Relaxed structures: P42/mbc SeO2(100) on P2/c GdTaO4(001)

2 cells of SeO2(100) on 3 of GdTaO4(001), with [001] along [100]; the film is strained by +1.6% and −0.6% in the plane and +0.7% along its normal. The learned potential PET-MAD placed the film on the substrate, for up to three pairs of terminations. DFT then relaxed up to 6 Å on each side of the interface, with the rest of the substrate held and the rest of the film rigid, and the same atoms of each slab alone.

The strained slab of P42/mbc SeO2(100) alone (80 O and 40 Se atoms), relaxed in r2SCAN+rVV10:
120
Lattice="5.141 0 0 0 16.3851 0 0 0 35.84" pbc="T T F"
O 3.948 5.324 6.878
O 3.761 13.513 6.879
Se 3.922 5.556 8.446
Se 3.782 13.748 8.447
O 0.046 6.91 8.643
O 2.621 6.867 8.592
O 2.516 15.1 8.639
O 5.081 15.062 8.598
O 1.352 4.175 8.747
O 1.204 12.368 8.75
Se 1.318 2.603 9.128
Se 1.239 10.795 9.129
Se 1.354 6.786 9.837
Se 1.211 14.979 9.838
O 1.187 0.184 10.281
O 5.072 2.666 10.274
O 1.383 8.375 10.281
O 2.628 10.86 10.271
O 2.584 2.602 10.409
O 5.119 10.79 10.413
Se 3.872 1.311 10.51
Se 3.825 9.504 10.511
O 3.863 6.409 11.176
O 3.843 14.601 11.176
O 3.911 1.149 12.12
O 3.784 9.341 12.121
O 2.566 4.856 12.831
O 5.138 4.852 12.834
Se 3.855 6.132 12.775
O 2.566 13.043 12.834
O 5.14 13.048 12.83
Se 3.851 14.323 12.775
O 1.279 7.383 13.094
O 1.287 15.576 13.095
Se 1.284 0.78 13.428
Se 1.284 8.973 13.428
Se 1.282 4.881 14.108
Se 1.282 13.073 14.108
O 1.281 3.297 14.459
O 1.281 11.49 14.459
O 2.57 0.762 14.708
O 5.138 0.764 14.706
Se 3.854 2.034 14.744
O 2.57 8.955 14.708
O 5.138 8.956 14.706
Se 3.854 10.227 14.744
O 3.848 5.223 15.331
O 3.848 13.416 15.331
O 3.855 2.283 16.365
O 3.855 10.476 16.365
Se 3.85 5.481 16.95
O 2.562 6.746 16.984
O 5.133 6.749 16.985
Se 3.85 13.674 16.95
O 2.562 14.939 16.984
O 5.133 14.942 16.985
O 1.277 4.214 17.225
O 1.277 12.406 17.225
Se 1.277 2.627 17.571
Se 1.277 10.819 17.571
Se 1.279 6.74 18.264
Se 1.279 14.932 18.264
O 1.281 0.132 18.602
O 1.281 8.324 18.602
Se 3.847 1.375 18.902
O 2.559 2.645 18.851
O 5.138 2.64 18.855
Se 3.847 9.568 18.902
O 2.559 10.837 18.851
O 5.138 10.833 18.855
O 3.853 6.376 19.474
O 3.853 14.569 19.474
O 3.845 1.123 20.522
O 3.845 9.315 20.522
O 0.002 4.862 21.128
O 2.566 4.858 21.129
Se 3.852 6.125 21.095
O 0.002 13.054 21.128
O 2.566 13.051 21.129
Se 3.852 14.317 21.095
O 1.283 7.386 21.385
O 1.283 15.579 21.385
Se 1.284 0.78 21.73
Se 1.284 8.973 21.73
Se 1.282 4.881 22.41
Se 1.282 13.073 22.41
O 1.281 3.297 22.76
O 1.281 11.49 22.76
O 0.001 0.75 23.008
O 2.564 0.751 23.011
O 0.001 8.942 23.008
O 2.564 8.943 23.011
Se 3.854 2.029 23.08
Se 3.854 10.222 23.08
O 3.849 5.262 23.717
O 3.849 13.455 23.717
O 3.856 2.28 24.684
O 3.856 10.472 24.684
Se 3.846 5.417 25.329
Se 3.846 13.61 25.329
O 2.603 6.743 25.502
O 5.096 6.739 25.503
O 2.603 14.936 25.502
O 5.096 14.931 25.503
O 1.287 4.275 25.573
O 1.287 12.467 25.573
Se 1.283 2.69 26.034
Se 1.283 10.883 26.034
Se 1.279 6.71 26.721
Se 1.279 14.902 26.721
O 1.279 0.094 27.091
O 1.279 8.287 27.091
O 5.132 2.802 27.249
O 5.132 10.994 27.249
O 2.57 2.798 27.257
O 2.57 10.991 27.257
Se 3.853 1.465 27.435
Se 3.853 9.658 27.435
O 3.857 1.236 29.006
O 3.857 9.428 29.006
